Relaxed surfaces of Li2MgTi3O8 (P4332)

Miller indices refer to the conventional cell with roughly a = 8.3 Å. A slab's termination, or an adsorbate's site, needn't be the most stable one. Unless it was free, the lattice is the bulk crystal's, which may come from another functional.

A (210) slab (24 Li, 12 Mg, 96 O and 36 Ti atoms), relaxed in PBEsol:
168
Lattice="8.3649 0 0 0 18.7045 0 0 0 26.4213" pbc="T T F"
O 7.539 16.191 7.357
O 6.905 9.651 7.78
Li 3.717 13.92 8.02
O 0.975 14.199 8.004
O 4.935 4.894 8.124
O 1.106 5.188 8.082
O 7.331 0.391 8.235
O 3.321 9.687 8.228
O 5.486 14.472 8.172
Ti 7.367 14.542 8.199
Mg 2.958 4.674 8.28
Ti 5.334 9.562 8.397
O 3.453 2.836 8.715
Li 5.957 6.352 8.719
Ti 7.383 17.345 8.745
Li 1.772 15.761 8.782
Ti 5.191 3.401 9.048
O 1.179 7.88 8.984
O 7.503 12.731 8.966
O 7.103 3.109 9.069
O 5.006 7.931 9.146
Li 8.33 9.4 9.101
O 3.042 12.566 9.062
O 5.456 17.149 9.079
Ti 0.925 12.767 9.166
Ti 2.955 7.993 9.32
O 0.89 17.291 9.274
Ti 0.905 6.051 9.546
Ti 7.401 1.427 9.717
O 2.929 6.184 9.749
Ti 3.069 10.827 9.744
Ti 5.222 15.504 9.742
O 1.182 10.912 9.775
O 3.326 15.235 9.84
O 7.259 15.414 9.794
Mg 3.005 1.422 9.933
O 5.105 10.619 9.897
O 5.302 1.451 10.05
O 7.358 6.162 10.024
O 0.926 1.293 10.134
Li 6.293 12.107 10.378
Li 5.033 18.316 10.514
O 7.372 18.3 10.747
O 5.231 4.001 10.814
Mg 7.301 4.24 10.835
O 3.074 9.02 10.806
O 1.207 13.497 10.813
O 0.969 4.498 10.85
Ti 3.282 13.515 10.945
O 5.152 13.679 10.919
Ti 0.877 18.187 10.86
O 2.986 18.336 10.946
Mg 5.098 8.941 11.133
O 7.212 8.9 11.152
Li 4.161 5.623 11.31
Li 0.009 14.972 11.393
Li 1.258 2.729 11.472
O 3.106 11.733 11.529
O 7.224 2.336 11.692
Ti 7.249 7.011 11.724
O 5.204 16.226 11.674
Mg 3.126 16.398 11.675
O 3.175 2.203 11.846
Ti 5.4 2.264 11.826
O 0.885 6.983 11.77
Mg 1.045 11.637 11.8
O 1.072 16.518 11.945
O 5.37 7.098 11.966
O 7.354 11.601 12.03
Li 2.031 8.433 12.396
Li 6.382 17.724 12.42
O 3.292 14.495 12.511
Ti 1.07 5.329 12.557
O 7.484 5.308 12.617
O 5.083 0.548 12.687
Ti 5.33 14.631 12.702
O 1.15 0.282 12.788
Ti 3.091 0.474 12.822
O 3.039 5.116 12.829
Ti 7.301 9.745 12.806
O 0.889 9.94 12.934
O 7.213 14.419 12.863
O 5.367 9.707 13.014
Li 4.138 11.283 13.086
Li 8.32 1.81 13.335
O 1.185 3.386 13.408
O 5.072 3.153 13.488
Ti 3.119 3.348 13.615
O 7.222 7.978 13.593
Ti 7.273 12.619 13.599
O 5.332 12.811 13.634
O 3.03 17.379 13.559
O 0.9 12.545 13.735
Ti 1.148 17.167 13.72
O 3.301 7.785 13.805
Ti 5.253 7.764 13.864
O 7.475 17.302 13.911
Li 6.213 4.661 14.025
Li 2.199 14.074 14.001
O 3.172 1.492 14.392
O 1.188 5.995 14.455
O 5.255 15.279 14.476
Mg 5.228 1.456 14.621
Ti 1.217 10.829 14.596
O 7.357 10.89 14.575
Ti 3.067 6.082 14.697
O 5.067 6.11 14.651
O 3.041 10.757 14.73
Mg 7.309 15.4 14.747
O 1.021 15.572 14.747
O 7.288 1.36 14.892
Li 5.441 10.364 14.949
Li 4.191 16.826 15.028
Li 8.344 7.471 15.111
Mg 0.915 4.152 15.288
O 3.03 4.193 15.27
O 7.169 13.461 15.475
O 0.969 18.119 15.502
Ti 7.464 18.282 15.477
O 7.256 4.073 15.616
O 5.152 8.595 15.571
Mg 3.119 8.853 15.587
O 1.048 9.092 15.608
Ti 5.06 13.61 15.561
O 5.39 18.301 15.608
O 3.189 13.497 15.675
Li 0.851 13.481 15.908
Li 2.111 0.986 16.043
O 5.108 11.8 16.287
O 3.176 6.931 16.397
O 1.12 11.642 16.372
O 0.922 2.474 16.524
Mg 7.187 11.671 16.488
O 5.364 2.181 16.646
O 3.077 16.383 16.627
O 7.509 16.562 16.581
Ti 7.252 2.266 16.678
O 7.112 6.909 16.673
Ti 3.218 11.666 16.704
Ti 1.04 16.294 16.679
Ti 5.087 7.042 16.875
Ti 7.138 5.1 17.102
O 5.073 14.507 17.147
Ti 5.107 0.326 17.256
Li 4.147 3.694 17.32
O 0.824 5.163 17.275
O 1.274 14.648 17.342
O 7.224 0.527 17.36
O 5.361 5.214 17.437
Ti 1.008 9.692 17.373
O 2.921 9.985 17.352
O 3.321 0.363 17.456
Li 5.955 16.037 17.639
Li 1.775 6.741 17.703
O 7.635 10.257 17.706
Ti 3.201 14.453 17.676
Ti 1.152 3.531 18.025
Mg 7.141 8.419 18.142
O 7.503 3.406 18.193
O 3.149 12.703 18.186
O 1.303 17.325 18.249
Ti 3.185 17.256 18.222
O 5.288 7.906 18.34
O 0.753 8.199 18.297
O 5.157 17.598 18.417
Li 7.9 17.878 18.402
O 2.722 3.442 18.642
O 3.357 15.607 19.064

A (100) slab (16 Li, 8 Mg, 64 O and 24 Ti atoms), relaxed in PBEsol:
112
Lattice="8.3649 0 0 0 8.3649 0 0 0 31.432" pbc="T T F"
Li 4.75 0.829 8.065
O 3.246 4.982 8.186
O 7.468 0.901 8.282
O 4.999 3 8.309
O 2.898 1.187 8.354
Mg 5.212 5.121 8.395
O 0.885 7.518 8.421
Ti 3.216 3.237 8.536
Ti 1.01 1.039 8.607
O 1.127 3.009 8.574
O 7.218 5.482 8.565
O 5.385 7.353 8.564
Ti 7.41 7.412 8.655
Li 2.114 6.214 9.189
Li 6.415 2.198 9.351
O 1.055 1.206 10.424
O 3.004 3.136 10.4
Ti 1.051 3.258 10.449
Ti 7.268 5.185 10.441
Ti 5.079 7.275 10.438
Mg 3.107 1.071 10.513
O 7.435 3.323 10.525
O 5.362 5.366 10.475
O 7.238 7.259 10.462
O 5.176 0.91 10.609
O 0.925 5.155 10.56
O 3.251 7.343 10.605
Li 0.011 0.001 11.616
Li 4.178 4.19 11.58
O 1.012 3.306 12.413
O 7.469 5.23 12.443
O 5.107 7.42 12.448
Ti 5.244 1.049 12.497
O 3.265 0.88 12.564
Mg 7.319 3.141 12.592
Ti 0.978 5.228 12.634
O 1.206 7.201 12.627
Ti 3.093 7.358 12.624
O 7.173 1.061 12.749
O 5.239 2.95 12.709
O 3.025 5.336 12.682
Li 2.067 2.108 13.609
Li 6.252 6.285 13.607
O 1.161 5.249 14.506
O 3.117 7.149 14.541
O 5.306 1.131 14.563
Ti 3.161 5.212 14.635
Ti 7.305 1.006 14.665
O 7.123 2.994 14.663
Ti 5.236 3.093 14.672
O 5.08 5.04 14.667
Mg 1.042 7.315 14.707
O 0.849 1.035 14.808
O 3.206 3.233 14.762
O 7.322 7.451 14.855
Li 4.169 0.008 15.714
Li 8.351 4.174 15.718
O 5.031 3.147 16.624
O 3.14 5.096 16.577
O 7.388 0.949 16.67
Mg 5.225 5.232 16.725
Ti 1.053 1.089 16.76
O 2.941 1.189 16.769
Ti 3.123 3.177 16.767
Ti 7.343 7.335 16.797
O 0.898 7.508 16.765
O 1.124 3.052 16.869
O 7.299 5.399 16.891
O 5.343 7.298 16.926
Li 6.249 2.075 17.823
Li 2.07 6.262 17.825
O 1.057 1.233 18.723
O 2.99 3.121 18.683
O 7.207 7.211 18.75
Mg 3.137 1.041 18.84
Ti 7.275 5.19 18.808
O 5.388 5.346 18.805
Ti 5.16 7.319 18.798
Ti 1.062 3.133 18.935
O 7.448 3.302 18.868
O 5.195 0.877 19.019
O 0.925 5.128 18.984
O 3.287 7.318 18.989
Li 4.194 4.181 19.816
Li 8.36 8.357 19.852
O 0.993 3.272 20.823
O 7.433 5.204 20.827
O 3.252 0.859 20.907
Mg 7.289 3.111 20.919
O 5.107 7.393 20.872
Ti 5.233 0.924 20.983
O 7.187 1.046 21.032
O 5.237 2.976 21.008
Ti 0.897 5.273 20.994
O 3.056 5.288 20.97
O 1.179 7.182 20.957
Ti 3.085 7.362 20.991
Li 2.233 1.984 22.081
Li 6.296 6.334 22.243
Ti 5.193 3.143 22.825
Ti 3.228 5.135 22.777
Ti 7.399 0.946 22.896
O 5.309 1.174 22.858
O 1.203 5.194 22.868
O 3.036 7.065 22.867
O 5.067 5.029 23.011
Mg 1.03 7.427 23.037
O 0.817 1.182 23.123
O 7.08 2.996 23.078
O 3.286 3.281 23.151
O 7.429 7.565 23.246
Li 0.568 3.353 23.367

A (311) slab (40 Li, 20 Mg, 160 O and 60 Ti atoms), relaxed in PBEsol with the first 144 atoms held:
280
Lattice="11.8298 0 0 5.9149 19.6175 0 0 0 29.0318" pbc="T T F"
Mg 5.915 4.459 11.593
Ti 11.816 4.459 11.593
Mg 4.436 9.363 11.593
Ti 7.387 9.373 11.599
Ti 10.351 9.375 11.588
Ti 13.315 9.365 11.582
Ti 8.879 14.257 11.588
Ti 14.794 14.277 11.599
Ti 7.4 19.17 11.605
Mg 10.351 19.172 11.593
Ti 13.302 19.162 11.588
Ti 16.266 19.16 11.599
Li 2.956 6.241 11.908
Li 8.872 6.244 11.909
Li 11.83 16.05 11.91
Li 5.916 16.05 11.908
O 5.999 8.045 12.019
O 8.758 17.899 12.045
O 11.83 8.106 12.082
O 5.885 18.039 12.144
O 14.817 18.027 12.117
O 10.571 3.155 12.225
O 1.346 3.161 12.309
O 2.873 8.196 12.339
O 8.872 8.186 12.252
O 4.216 12.909 12.25
O 13.442 12.97 12.309
O 7.499 13.082 12.348
O 10.215 13.091 12.297
O 11.944 18.014 12.288
O 4.572 3.075 12.394
O 7.288 3.12 12.42
Ti 5.908 1.785 12.843
Ti 11.823 1.781 12.866
Mg 8.872 11.592 12.854
Ti 14.801 11.592 12.854
O 1.373 0.447 13.289
O 10.487 0.492 13.315
O 7.261 0.406 13.4
O 11.944 5.17 13.421
O 7.499 10.103 13.361
O 10.215 10.094 13.412
O 13.442 10.214 13.4
O 14.703 14.988 13.37
O 4.656 0.412 13.484
O 4.216 10.276 13.459
O 8.872 14.999 13.457
O 5.885 5.145 13.565
O 2.988 5.158 13.592
O 11.83 15.079 13.627
O 8.758 5.285 13.664
O 5.999 15.139 13.69
Li 5.916 7.134 13.801
Li 11.83 7.135 13.799
Li 8.872 16.941 13.8
Li 14.786 16.943 13.801
Ti 1.472 4.023 14.121
Ti 4.436 4.025 14.11
Ti 7.4 4.015 14.104
Mg 10.351 4.013 14.115
Ti 2.964 8.907 14.11
Ti 8.879 8.927 14.121
Mg 4.436 13.821 14.115
Ti 7.387 13.811 14.11
Ti 10.351 13.809 14.121
Ti 13.315 13.819 14.127
Mg 5.915 18.726 14.115
Ti 11.816 18.726 14.115
Li 2.957 0.894 14.431
Li 8.871 0.891 14.43
Li 5.915 10.7 14.432
Li 11.831 10.7 14.43
O 11.914 2.695 14.541
O 5.915 2.755 14.604
O 14.673 12.549 14.567
O 8.902 12.677 14.639
O 11.8 12.689 14.666
O 10.571 17.422 14.747
O 2.957 2.836 14.774
O 7.527 7.62 14.831
O 10.131 7.559 14.772
O 4.301 7.74 14.819
O 6.029 12.664 14.81
O 13.175 17.428 14.831
O 8.788 2.846 14.861
O 13.414 7.731 14.87
O 16.402 17.342 14.916
O 7.288 17.387 14.942
Mg 2.957 6.242 15.377
Ti 8.886 6.242 15.377
Ti 11.823 16.049 15.388
Ti 5.908 16.053 15.365
O 13.203 14.714 15.811
O 10.487 14.759 15.837
O 4.301 4.743 15.934
O 1.584 4.753 15.883
O 7.527 4.864 15.922
O 8.788 9.638 15.892
O 7.261 14.673 15.922
O 11.944 19.438 15.943
O 10.131 4.925 15.981
O 2.957 9.648 15.979
O 4.656 14.679 16.006
O 5.915 9.729 16.149
O 5.885 19.412 16.087
O 14.817 19.425 16.114
O 11.914 9.789 16.212
O 8.758 19.552 16.186
Li 5.915 1.784 16.321
Li 11.831 1.784 16.323
Li 8.871 11.593 16.323
Li 14.787 11.59 16.322
Ti 2.964 3.577 16.643
Ti 8.879 3.557 16.632
Ti 4.436 8.459 16.643
Ti 7.4 8.469 16.649
Mg 10.351 8.471 16.638
Ti 13.302 8.461 16.632
Ti 5.902 13.376 16.638
Mg 11.83 13.376 16.638
Ti 7.4 18.282 16.626
Mg 10.351 18.28 16.638
Ti 13.302 18.29 16.643
Ti 16.266 18.292 16.632
Li 5.916 5.35 16.952
Li 11.83 5.349 16.955
Li 8.871 15.158 16.952
Li 14.787 15.161 16.953
O 8.758 7.199 17.089
O 5.915 17.023 17.126
O 11.914 16.962 17.063
O 2.988 7.326 17.161
O 5.885 7.339 17.188
O 4.216 2.208 17.294
O 10.215 2.39 17.341
O 11.944 7.314 17.332
O 4.656 12.072 17.269
O 14.787 17.103 17.297
O 1.612 2.269 17.353
O 7.499 2.381 17.392
O 10.487 11.992 17.438
O 7.261 12.078 17.353
O 8.788 17.113 17.383
O 13.203 12.037 17.464
O 4.491 13.629 7.473
O 7.285 13.682 7.476
O 3.58 1.036 8.015
Ti 5.882 12.578 8.011
O 9.891 1.19 8.252
O 7.11 11.012 8.321
O 2.93 6.026 8.445
O 8.719 5.956 8.379
O 4.578 11.107 8.526
O 11.882 15.88 8.51
O 5.852 6.251 8.631
O 5.861 15.846 8.637
O 14.736 15.866 8.565
O 11.946 6.134 8.702
O 8.791 15.979 8.664
Li 4.462 2.462 8.84
Li 8.856 7.753 8.916
Ti 7.334 14.773 8.911
Ti 16.114 14.76 8.918
Li 2.983 7.874 8.973
Li 5.904 17.645 9.026
Li 11.847 17.657 8.956
Mg 10.297 4.952 9.126
Mg 10.388 14.683 9.074
Ti 9.026 0.092 9.189
Ti 7.546 4.881 9.201
Ti 1.588 4.976 9.25
Ti 4.416 5.129 9.2
Ti 5.844 10.033 9.172
Ti 13.086 14.777 9.235
Ti 8.974 19.559 9.196
O 5.789 3.802 9.359
Li 11.217 1.996 9.499
O 3.049 3.741 9.487
Li 8.533 11.674 9.498
Li 14.917 11.707 9.541
O 11.91 13.45 9.476
O 8.787 3.688 9.648
O 5.941 13.431 9.618
O 11.951 3.741 9.747
O 4.664 8.516 9.689
O 10.202 18.296 9.73
O 7.492 18.42 9.716
O 7.281 8.548 9.782
O 14.733 13.561 9.783
O 16.152 18.446 9.771
O 13.406 18.55 9.765
O 10.387 8.348 9.926
O 8.819 13.567 9.85
O 13.286 8.382 9.973
Ti 5.991 7.228 10.224
Ti 11.802 7.258 10.218
Ti 8.866 16.83 10.331
Mg 14.755 16.916 10.313
O 7.27 5.777 10.832
O 2.902 0.764 10.862
O 8.944 0.788 10.923
O 13.273 5.678 10.919
O 4.563 5.847 10.861
O 13.373 15.519 10.938
O 16.086 15.466 10.922
O 7.545 15.628 10.921
O 10.621 5.753 11.023
O 5.998 10.581 10.952
O 10.136 15.659 10.982
O 11.808 0.826 11.097
O 8.861 10.525 11.076
Li 11.843 12.454 11.137
O 6.023 0.86 11.216
Li 2.917 2.728 11.219
O 11.795 10.482 11.207
O 14.698 10.646 11.158
Li 8.846 2.767 11.271
Li 5.889 12.557 11.337
Ti 3.02 0.819 17.897
Mg 8.85 0.889 17.912
Ti 5.947 10.876 17.916
Ti 11.823 10.644 17.995
O 4.554 9.333 18.431
O 7.334 9.274 18.42
O 13.416 19.026 18.428
O 7.538 19.209 18.413
O 2.883 4.292 18.456
O 8.896 4.325 18.516
O 13.164 9.278 18.506
O 6.018 14.045 18.51
O 16.093 19.056 18.476
O 10.165 19.215 18.534
O 11.85 4.437 18.617
Li 2.562 6.151 18.615
Li 9.214 6.157 18.599
O 10.57 9.291 18.575
O 8.95 14.142 18.748
O 6.027 4.482 18.842
O 14.619 14.238 18.763
O 11.797 14.033 18.907
Li 6.027 16.055 18.898
Mg 5.917 8.122 18.991
Ti 10.261 12.856 19.036
Li 11.811 0.13 19.118
Mg 4.5 3.145 19.115
Ti 7.197 3.122 19.069
Ti 11.83 7.89 19.08
Ti 13.374 12.766 19.112
Li 11.764 16.038 19.118
Ti 14.776 17.753 19.056
Ti 1.568 3.008 19.153
Ti 10.183 3.092 19.206
Li 8.896 10.074 19.18
Li 14.808 10.081 19.175
Ti 8.884 17.69 19.152
Li 5.922 0.192 19.265
Ti 7.402 13 19.489
O 2.891 1.9 19.628
O 6.011 11.592 19.627
O 11.838 11.595 19.608
Mg 4.457 12.932 19.618
O 16.162 16.603 19.624
O 8.863 2.023 19.718
O 6.01 2.01 19.773
O 11.802 1.963 19.781
O 10.582 6.729 19.794
O 8.967 11.82 19.816
O 13.091 6.772 19.898
O 14.646 11.791 19.86
O 10.093 16.626 19.938
O 7.482 16.904 19.898
O 13.669 16.718 20.123
Ti 11.866 5.316 20.168
Ti 15.008 15.321 20.204
Mg 8.6 15.369 20.369
O 1.34 4.061 20.872
O 10.522 4.11 20.898
O 7.468 13.917 20.946
O 15.767 14.16 21.206
Mg 11.83 2.841 21.49

A (211) slab (24 Li, 12 Mg, 96 O and 36 Ti atoms), relaxed in PBEsol:
168
Lattice="11.8298 0 0 0 14.4885 0 0 0 26.3008" pbc="T T F"
O 10.459 9.993 7.418
O 1.42 10.077 7.432
O 8.797 12.336 8.07
O 5.969 12.365 8.07
O 11.799 12.404 8.098
Ti 2.914 1.686 8.212
Ti 0.018 9.064 8.198
O 2.906 12.579 8.216
Li 5.935 14.184 8.207
Li 11.755 14.24 8.293
Ti 1.446 11.434 8.603
Ti 10.24 11.389 8.582
O 4.228 0.643 8.699
O 1.582 0.692 8.741
O 1.273 7.632 8.797
O 10.332 0.638 8.933
Mg 4.496 11.325 8.851
O 7.298 0.604 9
O 10.587 7.735 8.96
Ti 7.205 11.446 8.975
O 6.039 10.096 9.393
O 2.942 2.878 9.482
Mg 8.842 13.881 9.504
O 0.061 10.244 9.584
O 8.891 10.363 9.738
O 8.845 2.877 9.779
O 2.934 10.382 9.786
Ti 2.968 13.675 9.781
O 0.059 2.943 9.916
O 5.956 3.054 9.942
Ti 0.036 6.816 9.877
Li 2.512 8.518 9.949
Mg 5.983 6.696 9.975
Li 9.255 8.554 9.99
Li 8.893 4.673 10.204
Ti 7.411 1.728 10.329
Ti 10.23 1.767 10.267
Li 2.983 4.674 10.252
O 10.222 12.494 10.422
O 7.491 12.454 10.507
O 1.633 12.628 10.479
O 4.247 12.659 10.547
Mg 4.486 1.791 10.63
O 10.584 5.459 10.594
O 1.364 5.49 10.705
O 4.6 5.524 10.688
O 7.314 5.548 10.743
Ti 1.342 1.784 10.752
O 2.884 0.647 11.088
O 8.886 0.75 11.179
Li 5.958 9.691 11.33
Ti 9.021 11.454 11.286
O 0.004 0.763 11.368
Ti 5.905 4.142 11.414
Ti 11.682 4.181 11.42
Ti 2.937 11.315 11.366
Li 11.767 13.265 11.401
O 6.01 0.818 11.489
O 0.133 7.699 11.474
Li 11.82 9.703 11.5
Li 5.99 13.343 11.464
O 2.974 7.676 11.621
O 5.863 7.749 11.571
O 8.77 7.789 11.659
O 1.405 2.961 12.132
O 10.464 3.084 12.163
O 4.636 3.028 12.272
O 7.237 3.056 12.276
Ti 4.486 6.742 12.328
O 10.139 10.23 12.296
O 4.294 10.398 12.311
O 1.585 10.45 12.348
Ti 1.539 6.449 12.362
Ti 7.474 6.553 12.449
Mg 10.378 6.658 12.363
O 7.52 10.307 12.382
Li 3.017 0.038 13.045
Li 8.882 0.053 13.013
O 0.084 5.413 12.982
O 5.91 5.54 12.999
O 8.827 12.507 13.031
O 2.985 12.535 13.131
Ti 6.081 1.811 13.15
Mg 11.658 1.811 13.15
O 2.985 5.575 13.17
Mg 2.885 9.055 13.15
Ti 8.804 9.055 13.15
Li 3.017 3.584 13.256
Li 8.882 3.569 13.288
O 8.827 5.604 13.27
O 5.91 12.57 13.302
O 0.084 12.698 13.319
O 7.52 7.803 13.919
Mg 10.378 11.452 13.938
Ti 7.474 11.558 13.852
Ti 1.539 11.662 13.938
O 4.636 0.594 14.029
O 7.237 0.567 14.024
O 1.585 7.66 13.953
O 4.294 7.713 13.99
O 10.139 7.881 14.005
Ti 4.486 11.369 13.972
O 10.464 0.538 14.138
O 1.405 0.662 14.169
O 8.77 10.321 14.641
O 2.974 10.434 14.68
O 5.863 10.362 14.73
O 6.01 2.804 14.812
Li 5.99 4.768 14.837
Li 11.82 8.407 14.8
O 0.133 10.412 14.827
O 0.004 2.859 14.933
Li 11.767 4.846 14.899
Ti 2.937 6.796 14.935
Ti 11.682 13.93 14.881
Ti 5.905 13.968 14.887
Ti 9.021 6.657 15.015
Li 5.958 8.419 14.971
O 8.886 2.872 15.121
O 2.884 2.975 15.213
Ti 1.342 1.838 15.549
O 1.364 12.62 15.596
O 4.6 12.586 15.612
O 7.314 12.562 15.558
Mg 4.486 1.832 15.671
O 10.584 12.651 15.707
O 1.633 5.483 15.822
O 4.247 5.452 15.754
O 7.491 5.656 15.793
O 10.222 5.616 15.879
Ti 7.411 1.894 15.971
Ti 10.23 1.855 16.033
Li 2.983 13.437 16.049
Li 8.893 13.437 16.096
Li 9.255 9.557 16.311
Mg 5.983 11.414 16.325
O 5.956 0.568 16.359
O 0.059 0.679 16.385
Li 2.512 9.593 16.352
Ti 0.036 11.294 16.423
O 8.845 0.745 16.522
Ti 2.968 4.435 16.52
O 2.934 7.729 16.515
O 8.891 7.747 16.563
O 0.061 7.867 16.717
O 2.942 0.744 16.819
Mg 8.842 4.23 16.797
O 6.039 8.014 16.908
O 7.298 3.018 17.301
Ti 7.205 6.664 17.325
O 10.587 10.375 17.341
O 10.332 2.984 17.368
Mg 4.496 6.786 17.45
O 1.273 10.478 17.504
O 1.582 2.931 17.56
O 4.228 2.979 17.602
Ti 1.446 6.677 17.697
Ti 10.24 6.721 17.719
Li 11.755 3.87 18.008
Ti 2.914 1.936 18.089
Li 5.935 3.926 18.093
O 2.906 5.531 18.085
Ti 0.018 9.047 18.103
O 5.969 5.746 18.231
O 11.799 5.707 18.202
O 8.797 5.775 18.231
O 1.42 8.033 18.869
O 10.459 8.118 18.883

A (111) slab (24 Li, 12 Mg, 96 O and 36 Ti atoms), relaxed in PBEsol with the first 100 atoms held:
168
Lattice="11.8298 0 0 5.9149 10.2449 0 0 0 31.5712" pbc="T T F"
O 0 0 12.001
O 14.673 5.091 11.975
O 8.902 5.237 11.975
O 11.8 5.262 11.992
O 10.487 7.64 11.992
O 13.203 7.588 11.992
O 11.914 10.161 11.975
O 8.872 0.154 12.109
O 7.499 2.368 12.13
O 1.612 2.484 12.109
O 4.216 2.566 12.13
O 6.029 5.31 12.13
O 7.261 7.607 12.109
O 2.873 0.205 12.179
O 10.215 2.385 12.179
O 4.656 7.654 12.179
Li 5.915 3.415 12.769
Li 11.831 3.414 12.767
Li 8.871 8.537 12.767
Li 14.787 8.539 12.767
Ti 2.964 1.696 13.371
Ti 8.879 1.719 13.371
Ti 5.902 6.83 13.371
Mg 11.83 6.83 13.371
Li 0 0 13.973
Li 5.916 0.001 13.975
Li 2.957 5.121 13.975
Li 8.871 5.123 13.975
O 10.131 0.848 14.611
O 7.527 0.931 14.633
O 1.584 1.047 14.611
O 4.301 1.03 14.562
O 8.788 3.21 14.562
O 2.957 3.261 14.633
O 4.656 6.006 14.562
O 7.261 6.053 14.633
O 6.029 8.349 14.611
O 5.915 3.415 14.741
O 10.487 6.02 14.749
O 13.203 6.072 14.749
O 11.8 8.398 14.749
O 11.914 3.499 14.766
O 8.902 8.423 14.766
O 14.673 8.569 14.766
Mg 2.957 0 15.786
Ti 8.886 0 15.786
Ti 1.472 2.55 15.786
Ti 4.436 2.554 15.796
Ti 7.4 2.565 15.796
Mg 10.351 2.561 15.786
Ti 5.908 5.126 15.796
Ti 11.823 5.119 15.775
Mg 4.436 7.684 15.786
Ti 7.387 7.695 15.786
Ti 10.351 7.691 15.775
Ti 13.315 7.68 15.775
O 8.758 1.676 16.805
O 2.988 1.822 16.805
O 5.885 1.847 16.822
O 4.572 4.225 16.822
O 7.288 4.173 16.822
O 5.999 6.746 16.805
O 11.83 6.83 16.83
O 13.175 4.192 16.939
O 8.872 6.984 16.939
O 13.442 9.314 16.939
O 11.944 1.895 16.96
O 10.571 4.239 17.009
O 14.703 7.035 17.009
O 7.499 9.198 16.96
O 10.215 9.215 17.009
O 16.046 9.396 16.96
Li 0 0 17.599
Li 5.916 -0.001 17.596
Li 2.956 5.122 17.596
Li 8.872 5.124 17.596
Mg 5.915 3.415 18.2
Ti 11.816 3.415 18.2
Ti 8.879 8.549 18.2
Ti 14.794 8.526 18.2
Li 2.956 1.708 18.805
Li 8.872 1.706 18.805
Li 5.916 6.831 18.805
Li 11.83 6.83 18.802
O 10.571 2.591 19.392
O 11.944 4.934 19.441
O 10.131 7.678 19.441
O 13.414 7.877 19.441
O 16.13 7.859 19.392
O 8.788 10.04 19.392
O 13.175 2.638 19.462
O 7.527 7.76 19.462
O 14.787 10.091 19.462
O 0 0 19.571
O 5.999 0.084 19.596
O 4.572 2.605 19.579
O 7.288 2.657 19.579
O 2.988 5.008 19.596
O 5.885 4.983 19.579
O 8.758 5.154 19.596
O 5.854 0.049 6.982
O 2.882 4.952 7.024
Ti 5.916 0.005 8.622
Ti 2.973 5.119 8.663
Mg 5.896 10.119 8.764
Li 12.985 2.723 9.072
Li 5.931 3.403 9.351
Li 8.911 8.494 9.465
Li 14.8 8.489 9.541
O 6.011 1.548 9.75
O 13.419 4.35 9.746
O 14.697 6.669 9.722
O 10.54 9.399 9.712
O 13.19 9.433 9.744
O 11.791 1.518 9.786
O 4.256 4.224 9.765
O 2.734 1.792 9.937
O 7.442 4.311 9.891
O 8.91 6.682 9.869
O 5.981 6.915 9.939
O 16.37 9.424 9.886
O 7.325 9.472 9.863
O 8.889 1.604 9.99
O 11.798 6.825 9.956
Ti 7.359 5.826 10.779
Mg 4.418 0.843 10.928
Ti 11.93 8.54 10.947
Ti 1.494 0.818 11.036
Ti 7.397 0.918 10.996
Ti 10.316 0.868 10.955
Ti 3.009 3.428 11.044
Mg 8.777 3.416 11.031
Ti 13.2 5.926 10.973
Mg 4.427 5.979 10.987
Ti 10.22 6.195 11.006
Ti 5.973 8.418 11.035
Mg 14.697 6.854 20.538
Ti 6.212 1.689 20.604
Ti 11.851 1.705 20.635
Ti 4.295 4 20.605
Mg 10.342 4.237 20.617
Ti 8.887 6.87 20.566
Mg 10.353 9.311 20.587
Ti 7.283 4.392 20.659
Ti 16.211 9.449 20.719
Ti 7.298 9.464 20.69
Ti 13.285 4.416 20.754
Ti 13.236 9.296 20.809
O 10.415 0.869 21.548
O 1.431 0.823 21.595
O 5.889 3.39 21.614
O 8.692 8.442 21.638
O 5.898 8.641 21.593
O 14.805 8.596 21.628
O 7.293 0.822 21.714
O 11.98 3.312 21.684
O 2.978 3.535 21.729
O 13.348 5.917 21.661
O 11.837 8.655 21.676
O 10.168 5.996 21.802
O 8.75 3.582 21.873
O 7.493 5.919 21.858
Li 8.879 1.724 22.182
Li 11.838 6.873 22.194
Li 1.77 2.388 22.57
Li 7.02 7.606 22.617
Ti 8.909 5.136 22.932
O 8.86 5.305 24.571
